Relaxed structures from a DFT study of the C vacancy at the C core of the Lomer edge dislocation in SiC (F-43m)

They can include metastable forms and reference structures, such as a clean host or a free molecule. Learned potentials proposed many of the starting structures, and made any amorphous part.

The defect in the dipole's cell (C279Si280), relaxed in r2SCAN:
559
Lattice="15.3561 -15.482 -1.5404 15.3562 15.482 1.5401 0 0 12.3218" pbc="T T T"
Si 15.342 -13.815 0.001
C 16.987 -12.72 0.001
C 13.947 -12.642 0.003
Si 15.754 -9.395 0.001
Si 18.833 -9.437 0
Si 12.741 -9.323 0
Si 9.73 -9.217 -0.003
C 14.278 -8.268 0
C 17.316 -8.303 0
C 20.433 -8.345 0
C 8.188 -8.206 -0.001
C 11.27 -8.216 0
Si 6.65 -5.169 0
Si 9.723 -5.169 0
Si 12.729 -5.078 0
Si 15.723 -4.993 0
Si 18.81 -4.948 0
Si 21.955 -4.864 0
Si 25.115 -4.854 0
C 8.186 -4.182 0
C 5.181 -4.064 0
C 11.192 -4.065 0
C 14.155 -3.911 0
C 17.201 -3.864 0
C 20.321 -3.79 0
C 26.747 -3.765 0
C 23.534 -3.666 0
Si 7.04 -1.044 0
Si 9.334 -1.044 0
Si 4.191 -0.679 0
Si 12.183 -0.679 0
Si 1.155 -0.582 0
Si 15.218 -0.584 0
Si 18.287 -0.522 0
Si 28.797 -0.511 0
Si 21.444 -0.359 -0.001
Si 25.661 -0.169 0.002
C 15.081 -14.902 1.54
Si 14.089 -11.56 1.543
Si 17.135 -11.628 1.541
C 18.767 -10.556 1.541
C 15.674 -10.487 1.542
C 12.683 -10.38 1.539
Si 8.187 -7.194 1.539
Si 11.27 -7.195 1.54
Si 14.285 -7.2 1.541
Si 17.323 -7.192 1.541
Si 20.433 -7.195 1.54
Si 23.542 -7.193 1.539
C 6.642 -6.185 1.54
C 9.732 -6.185 1.54
C 12.773 -6.125 1.541
C 15.782 -6.086 1.541
C 18.861 -6.073 1.541
C 21.985 -6.023 1.539
Si 8.187 -3.18 1.541
Si 5.254 -3.022 1.541
Si 11.12 -3.022 1.541
Si 14.029 -2.826 1.541
Si 17.077 -2.764 1.542
Si 20.228 -2.667 1.542
Si 26.836 -2.623 1.521
Si 23.51 -2.494 1.524
C 6.772 -2.052 1.541
C 9.601 -2.053 1.541
C 3.937 -1.761 1.541
C 12.436 -1.761 1.54
C 15.447 -1.673 1.54
C 18.529 -1.617 1.541
C 28.55 -1.6 1.537
C 21.725 -1.485 1.538
C 25.321 -1.393 1.511
Si 6.244 1.437 1.541
Si 10.134 1.437 1.54
Si 3.064 1.601 1.541
Si 13.316 1.6 1.54
Si 16.401 1.663 1.539
Si 19.422 1.753 1.532
Si 27.701 1.773 1.546
Si 22.253 2.023 1.479
Si 24.879 2.04 1.522
C 8.187 2.413 1.541
C 4.79 2.659 1.541
C 11.586 2.66 1.541
C 14.749 2.761 1.541
C 17.801 2.83 1.541
C 20.704 3.031 1.543
C 26.41 3.038 1.536
C 23.569 3.257 1.499
Si 6.624 5.955 1.541
Si 9.751 5.956 1.541
Si 12.899 6.047 1.541
Si 15.98 6.085 1.54
Si 18.994 6.152 1.539
Si 22.006 6.257 1.535
C 8.187 7.123 1.54
C 11.296 7.141 1.541
C 14.414 7.183 1.541
C 17.455 7.213 1.54
C 20.465 7.261 1.539
Si 19 10.403 1.54
Si 12.91 10.548 1.54
Si 16.003 10.492 1.54
C 14.523 11.626 1.54
C 17.573 11.572 1.54
Si 15.325 -13.818 3.081
C 13.925 -12.652 3.081
C 16.978 -12.723 3.081
Si 15.752 -9.396 3.082
Si 18.832 -9.437 3.081
Si 12.738 -9.325 3.081
Si 9.726 -9.225 3.076
C 14.276 -8.27 3.081
C 17.315 -8.303 3.081
C 20.433 -8.345 3.08
C 8.188 -8.211 3.078
C 11.266 -8.221 3.079
Si 6.65 -5.171 3.081
Si 9.723 -5.17 3.081
Si 12.729 -5.079 3.081
Si 15.724 -4.993 3.082
Si 18.812 -4.948 3.082
Si 21.959 -4.864 3.077
Si 25.116 -4.855 3.074
C 8.187 -4.183 3.081
C 5.181 -4.065 3.081
C 11.192 -4.065 3.081
C 14.156 -3.912 3.081
C 17.203 -3.865 3.082
C 20.325 -3.791 3.082
C 26.743 -3.76 3.068
C 23.54 -3.665 3.07
Si 7.039 -1.042 3.081
Si 9.336 -1.042 3.08
Si 4.184 -0.679 3.081
Si 12.192 -0.679 3.08
Si 1.137 -0.582 3.081
Si 15.24 -0.584 3.08
Si 18.342 -0.518 3.078
Si 28.747 -0.51 3.081
Si 21.533 -0.37 3.071
Si 25.548 -0.362 3.083
C 5.903 0.378 3.081
C 10.472 0.377 3.08
C 2.809 0.516 3.08
C 13.567 0.516 3.08
C 16.653 0.576 3.08
C 19.751 0.668 3.078
C 27.341 0.681 3.079
C 22.731 1.05 3.072
C 24.336 1.037 3.059
Si 8.188 3.584 3.081
Si 4.915 3.766 3.081
Si 11.463 3.767 3.081
Si 14.601 3.853 3.081
Si 17.651 3.915 3.079
Si 20.606 4.079 3.07
Si 26.486 4.093 3.08
Si 23.554 4.248 3.057
C 6.599 4.791 3.081
C 9.776 4.792 3.081
C 12.965 4.928 3.081
C 16.061 4.994 3.081
C 19.054 5.099 3.08
C 22.025 5.238 3.066
C 25.074 5.249 3.071
Si 11.293 8.292 3.08
Si 14.404 8.295 3.08
Si 17.445 8.281 3.08
Si 20.462 8.283 3.079
C 12.862 9.42 3.079
C 15.946 9.399 3.081
C 18.958 9.355 3.08
C 9.74 9.466 3.078
Si 14.648 12.726 3.081
Si 17.699 12.656 3.081
C 16.28 13.812 3.081
C 15.076 -14.904 4.621
Si 14.081 -11.565 4.621
Si 17.131 -11.629 4.621
C 18.765 -10.557 4.621
C 15.669 -10.49 4.621
C 12.679 -10.381 4.621
Si 8.187 -7.199 4.621
Si 11.268 -7.199 4.621
Si 14.284 -7.201 4.621
Si 17.324 -7.192 4.621
Si 20.435 -7.195 4.62
Si 23.543 -7.193 4.619
C 6.643 -6.188 4.621
C 9.731 -6.188 4.621
C 12.772 -6.128 4.621
C 15.783 -6.087 4.621
C 18.862 -6.074 4.622
C 21.987 -6.022 4.619
Si 8.187 -3.179 4.621
Si 5.253 -3.022 4.621
Si 11.122 -3.021 4.621
Si 14.035 -2.825 4.621
Si 17.088 -2.76 4.621
Si 20.246 -2.665 4.62
Si 26.836 -2.657 4.619
Si 23.534 -2.526 4.618
C 6.772 -2.052 4.621
C 9.602 -2.052 4.621
C 3.934 -1.761 4.621
C 12.44 -1.761 4.621
C 15.457 -1.672 4.621
C 18.549 -1.613 4.62
C 28.537 -1.606 4.62
C 21.762 -1.479 4.62
C 25.322 -1.473 4.62
Si 6.24 1.437 4.621
Si 10.137 1.437 4.621
Si 3.057 1.599 4.621
Si 13.322 1.599 4.621
Si 16.411 1.661 4.62
Si 19.433 1.751 4.617
Si 27.661 1.758 4.621
Si 22.253 2.074 4.61
Si 24.836 2.086 4.613
C 8.187 2.414 4.621
C 4.786 2.659 4.621
C 11.59 2.659 4.621
C 14.755 2.759 4.621
C 17.81 2.827 4.62
C 20.7 3.037 4.618
C 26.391 3.041 4.618
C 23.545 3.309 4.613
Si 6.624 5.955 4.621
Si 9.751 5.956 4.62
Si 12.899 6.047 4.621
Si 15.981 6.085 4.621
Si 18.994 6.152 4.619
Si 22.008 6.25 4.613
C 8.187 7.124 4.62
C 11.296 7.141 4.62
C 14.415 7.183 4.621
C 17.456 7.213 4.621
C 20.468 7.257 4.617
Si 19.001 10.401 4.621
Si 16.003 10.492 4.621
Si 12.908 10.55 4.615
C 14.522 11.626 4.62
C 17.573 11.571 4.621
Si 15.325 -13.818 6.16
C 13.925 -12.652 6.16
C 16.978 -12.723 6.161
Si 15.752 -9.396 6.16
Si 18.832 -9.437 6.16
Si 12.738 -9.326 6.161
Si 9.726 -9.225 6.165
C 14.276 -8.27 6.161
C 17.315 -8.304 6.16
C 20.434 -8.344 6.161
C 8.188 -8.211 6.164
C 11.266 -8.221 6.163
Si 6.65 -5.17 6.16
Si 9.724 -5.17 6.16
Si 12.731 -5.078 6.16
Si 15.727 -4.991 6.161
Si 18.816 -4.946 6.161
Si 21.962 -4.869 6.161
Si 25.12 -4.865 6.161
C 8.187 -4.183 6.16
C 5.181 -4.065 6.161
C 11.193 -4.065 6.16
C 14.158 -3.911 6.16
C 17.208 -3.862 6.161
C 20.332 -3.788 6.161
C 26.751 -3.78 6.161
C 23.541 -3.68 6.161
Si 7.039 -1.042 6.161
Si 9.337 -1.042 6.161
Si 4.183 -0.679 6.161
Si 12.194 -0.679 6.161
Si 1.134 -0.583 6.161
Si 15.244 -0.584 6.161
Si 18.347 -0.518 6.161
Si 28.742 -0.513 6.161
Si 21.541 -0.367 6.161
Si 25.543 -0.365 6.161
C 5.901 0.377 6.161
C 10.474 0.377 6.161
C 2.806 0.516 6.161
C 13.57 0.515 6.161
C 16.657 0.575 6.161
C 19.755 0.669 6.161
C 27.334 0.674 6.161
C 22.727 1.062 6.16
C 24.355 1.058 6.16
Si 8.188 3.584 6.161
Si 4.913 3.766 6.161
Si 11.464 3.767 6.161
Si 14.603 3.853 6.161
Si 17.653 3.914 6.161
Si 20.607 4.086 6.16
Si 26.481 4.093 6.161
Si 23.543 4.272 6.16
C 6.599 4.792 6.161
C 9.777 4.793 6.161
C 12.966 4.928 6.161
C 16.063 4.993 6.161
C 19.054 5.099 6.161
C 22.015 5.252 6.16
C 25.073 5.255 6.16
Si 11.293 8.293 6.159
Si 14.404 8.296 6.159
Si 17.446 8.28 6.161
Si 20.465 8.278 6.161
C 12.862 9.421 6.158
C 15.946 9.399 6.161
C 18.96 9.352 6.161
C 9.741 9.466 6.157
Si 14.642 12.726 6.161
Si 17.697 12.657 6.161
C 16.275 13.812 6.161
C 15.081 -14.902 7.702
Si 14.089 -11.56 7.698
Si 17.135 -11.628 7.7
C 18.767 -10.556 7.701
C 15.674 -10.487 7.699
C 12.683 -10.381 7.702
Si 8.187 -7.194 7.702
Si 11.27 -7.195 7.701
Si 14.285 -7.2 7.7
Si 17.324 -7.192 7.7
Si 20.435 -7.195 7.702
Si 23.543 -7.193 7.703
C 6.642 -6.185 7.701
C 9.732 -6.185 7.701
C 12.774 -6.126 7.7
C 15.783 -6.086 7.7
C 18.863 -6.074 7.7
C 21.988 -6.022 7.703
Si 8.187 -3.179 7.701
Si 5.253 -3.022 7.701
Si 11.122 -3.021 7.701
Si 14.035 -2.825 7.701
Si 17.088 -2.76 7.701
Si 20.246 -2.665 7.701
Si 26.836 -2.657 7.703
Si 23.534 -2.526 7.703
C 6.772 -2.052 7.701
C 9.602 -2.052 7.701
C 3.934 -1.761 7.701
C 12.441 -1.761 7.701
C 15.457 -1.672 7.701
C 18.549 -1.613 7.701
C 28.537 -1.606 7.702
C 21.762 -1.479 7.702
C 25.322 -1.473 7.702
Si 6.24 1.437 7.701
Si 10.137 1.437 7.701
Si 3.057 1.599 7.701
Si 13.321 1.599 7.701
Si 16.411 1.661 7.702
Si 19.433 1.751 7.704
Si 27.661 1.758 7.7
Si 22.252 2.074 7.71
Si 24.836 2.086 7.707
C 8.188 2.414 7.701
C 4.786 2.659 7.701
C 11.59 2.659 7.701
C 14.755 2.759 7.701
C 17.81 2.827 7.701
C 20.7 3.037 7.702
C 26.391 3.041 7.703
C 23.545 3.309 7.708
Si 6.625 5.955 7.701
Si 9.752 5.957 7.701
Si 12.899 6.048 7.701
Si 15.98 6.086 7.701
Si 18.993 6.152 7.702
Si 22.008 6.25 7.708
C 8.188 7.125 7.701
C 11.296 7.143 7.701
C 14.413 7.185 7.701
C 17.456 7.213 7.701
C 20.467 7.257 7.705
Si 19.001 10.402 7.701
Si 12.912 10.543 7.701
Si 16.003 10.492 7.701
C 14.522 11.625 7.701
C 17.573 11.571 7.701
Si 15.342 -13.815 9.24
C 16.987 -12.72 9.241
C 13.946 -12.643 9.238
Si 15.754 -9.395 9.24
Si 18.833 -9.437 9.241
Si 12.741 -9.323 9.241
Si 9.73 -9.217 9.244
C 14.278 -8.268 9.241
C 17.316 -8.303 9.241
C 20.434 -8.345 9.241
C 8.189 -8.206 9.242
C 11.271 -8.216 9.241
Si 6.65 -5.169 9.241
Si 9.724 -5.168 9.241
Si 12.73 -5.078 9.24
Si 15.725 -4.993 9.24
Si 18.812 -4.948 9.24
Si 21.959 -4.864 9.245
Si 25.116 -4.855 9.248
C 8.187 -4.182 9.241
C 5.18 -4.064 9.241
C 11.193 -4.064 9.241
C 14.157 -3.911 9.24
C 17.204 -3.865 9.239
C 20.325 -3.791 9.24
Si 7.039 -1.042 9.241
Si 9.336 -1.042 9.241
Si 4.184 -0.679 9.241
Si 12.192 -0.679 9.241
Si 1.137 -0.582 9.241
Si 15.24 -0.584 9.242
Si 18.342 -0.518 9.244
Si 28.747 -0.51 9.241
Si 25.549 -0.361 9.239
C 5.903 0.377 9.241
C 10.472 0.377 9.241
C 2.808 0.516 9.242
C 13.567 0.516 9.241
C 16.652 0.576 9.242
C 19.75 0.668 9.243
C 27.341 0.68 9.243
C 22.731 1.05 9.248
Si 8.188 3.585 9.241
Si 4.915 3.766 9.241
Si 11.463 3.767 9.241
Si 14.6 3.854 9.241
Si 17.651 3.915 9.242
Si 26.485 4.092 9.242
C 6.6 4.792 9.241
C 9.776 4.793 9.241
C 12.965 4.929 9.241
C 16.061 4.995 9.241
C 19.054 5.099 9.241
C 25.074 5.248 9.25
Si 11.293 8.292 9.243
Si 14.403 8.296 9.243
Si 17.445 8.281 9.241
Si 20.462 8.283 9.242
C 12.862 9.421 9.245
C 15.946 9.4 9.241
C 18.957 9.355 9.241
C 9.741 9.466 9.245
Si 14.642 12.726 9.241
Si 17.696 12.657 9.241
C 16.275 13.812 9.241
C 26.743 -3.76 9.255
C 23.54 -3.664 9.252
Si 21.533 -0.369 9.25
C 24.335 1.037 9.261
Si 20.606 4.079 9.251
Si 23.554 4.249 9.263
C 22.024 5.239 9.255
C 15.109 -14.899 10.782
Si 14.093 -11.558 10.781
Si 17.137 -11.627 10.782
C 18.769 -10.555 10.782
C 15.677 -10.486 10.781
C 12.688 -10.378 10.781
Si 8.187 -7.192 10.781
Si 11.271 -7.194 10.781
Si 14.286 -7.2 10.781
Si 17.324 -7.192 10.781
Si 20.434 -7.195 10.782
Si 23.542 -7.193 10.783
C 6.642 -6.184 10.781
C 9.733 -6.184 10.781
C 12.774 -6.125 10.781
C 15.783 -6.086 10.781
C 18.862 -6.073 10.781
C 21.985 -6.023 10.783
Si 8.187 -3.179 10.781
Si 5.254 -3.022 10.781
Si 11.12 -3.022 10.781
Si 14.029 -2.826 10.781
Si 17.077 -2.764 10.78
Si 20.229 -2.667 10.78
Si 26.836 -2.623 10.802
Si 23.51 -2.493 10.798
C 6.772 -2.052 10.781
C 9.601 -2.052 10.781
C 3.937 -1.76 10.782
C 12.436 -1.761 10.782
C 15.447 -1.673 10.781
C 18.529 -1.617 10.78
C 28.55 -1.6 10.784
C 21.725 -1.486 10.783
C 25.321 -1.392 10.812
Si 6.244 1.437 10.781
Si 10.134 1.437 10.781
Si 3.064 1.6 10.781
Si 13.315 1.6 10.781
Si 16.401 1.663 10.782
Si 19.422 1.753 10.789
Si 27.7 1.772 10.775
Si 22.252 2.023 10.841
Si 24.876 2.042 10.798
C 8.188 2.414 10.781
C 4.79 2.659 10.781
C 11.586 2.66 10.781
C 14.749 2.761 10.781
C 17.8 2.83 10.78
C 20.704 3.031 10.778
C 26.409 3.037 10.786
C 23.567 3.259 10.82
Si 6.624 5.955 10.782
Si 9.751 5.956 10.782
Si 12.898 6.047 10.782
Si 15.98 6.086 10.782
Si 18.994 6.152 10.782
Si 22.006 6.258 10.786
C 8.187 7.124 10.783
C 11.296 7.141 10.783
C 14.414 7.183 10.782
C 17.455 7.213 10.782
C 20.465 7.261 10.782
Si 19 10.403 10.781
Si 16.003 10.492 10.782
Si 12.908 10.55 10.788
C 14.522 11.626 10.782
C 17.572 11.572 10.781
C 5.907 0.378 12.322
C 10.467 0.378 12.322
C 2.819 0.517 12.322
C 13.554 0.516 12.322
C 16.617 0.577 12.322
C 19.657 0.658 12.321
C 27.438 0.7 12.322
C 22.539 1.024 12.321
Si 8.188 3.584 12.322
Si 4.916 3.766 12.322
Si 11.462 3.767 12.322
Si 14.6 3.854 12.322
Si 17.651 3.915 12.322
Si 20.609 4.077 12.321
Si 26.492 4.1 12.322
Si 23.553 4.267 12.321
C 6.6 4.792 12.322
C 9.776 4.792 12.322
C 12.964 4.928 12.322
C 16.06 4.994 12.322
C 19.055 5.098 12.322
C 22.021 5.248 12.321
C 25.079 5.257 12.321
Si 11.293 8.292 12.323
Si 14.404 8.295 12.323
Si 17.445 8.281 12.322
Si 20.461 8.284 12.322
C 12.862 9.42 12.324
C 15.946 9.4 12.322
C 18.957 9.356 12.322
C 9.74 9.466 12.324
Si 14.648 12.726 12.321
Si 17.699 12.657 12.321
C 16.28 13.813 12.322
